Relaxed structures: SrMoF6

The amount of O in SrMoF6 was varied, by putting it in place of one F atom in cells of 32 and 8 atoms. In each cell the atoms and the lattice relaxed.

SrMoF6 (R-3), spin-polarized, relaxed in PBEsol:
{"group": "R-3", "cell": {"a": 6.145, "c": 15.063}, "sites": [["F", "18f", 0.034, 0.5267, 0.2415], ["Mo", "3b", 0, 0, 0.5], ["Sr", "3a", 0, 0, 0]]}

O substituting for F in SrMoF6 (R-3), 4.17% O, spin-polarized, relaxed in PBEsol:
32
Lattice="-6.144 -3.5468 5.0168 -6.1439 3.5476 -5.0162 0.0007 -7.087 -5.0113" pbc="T T T"
F -7.834 -4.512 -8.639
Mo -9.213 -5.295 -7.506
F -7.831 -6.098 -6.379
F -4.453 -6.103 -6.385
F -1.692 -6.101 -6.388
F -3.065 -3.708 -6.371
F -4.771 -0.786 -6.384
Sr -12.286 -7.067 -4.997
Sr -3.074 -1.751 -5.001
F -4.451 -8.053 -3.626
F -10.591 -8.037 -3.61
F -7.83 -8.048 -3.621
O -6.142 -5.11 -3.613
F -0.019 -5.119 -3.618
F -4.764 -2.751 -3.624
F -10.905 -2.742 -3.622
F -7.515 -2.749 -3.635
F -9.222 0.19 -3.613
Mo -6.145 -3.723 -2.633
Mo -9.214 -8.843 -2.491
Mo -0.002 -3.524 -2.492
F -6.148 -2.07 -1.463
F -4.449 -9.627 -1.357
F -3.062 -7.242 -1.373
F -7.527 -4.337 -1.389
F -4.776 -4.34 -1.377
F -1.387 -4.306 -1.362
F -12.271 -1.928 -1.366
Sr -6.142 -0.131 -0.093
Sr -3.073 -5.297 0.016
F -7.52 -6.262 1.4
F -9.22 -3.344 1.385

O substituting for F in SrMoF6 (R-3), 16.7% O, spin-polarized, relaxed in PBEsol:
8
Lattice="-6.1337 0 0 -3.0668 5.289 -0.0163 3.0668 -1.7476 -4.9918" pbc="T T T"
O -3.064 0.257 -3.574
F -4.435 2.615 -3.602
F -1.683 2.61 -3.587
Mo -3.067 1.643 -2.594
F -4.451 1.027 -1.354
F -3.069 3.291 -1.43
F -1.698 1.022 -1.339
Sr -3.067 5.219 -0.066

O substituting for F in SrMoF6 (R-3), 16.7% O, spin-polarized, relaxed in HSE06:
8
Lattice="-6.16 -0.0031 -0.0022 -3.0772 5.3118 -0.0187 3.0772 -1.7529 -5.0098" pbc="T T T"
O -3.084 0.278 -3.574
F -4.449 2.622 -3.608
F -1.7 2.612 -3.603
Mo -3.08 1.647 -2.608
F -4.459 1.036 -1.362
F -1.71 1.026 -1.358
F -3.077 3.3 -1.441
Sr -3.077 5.237 -0.072
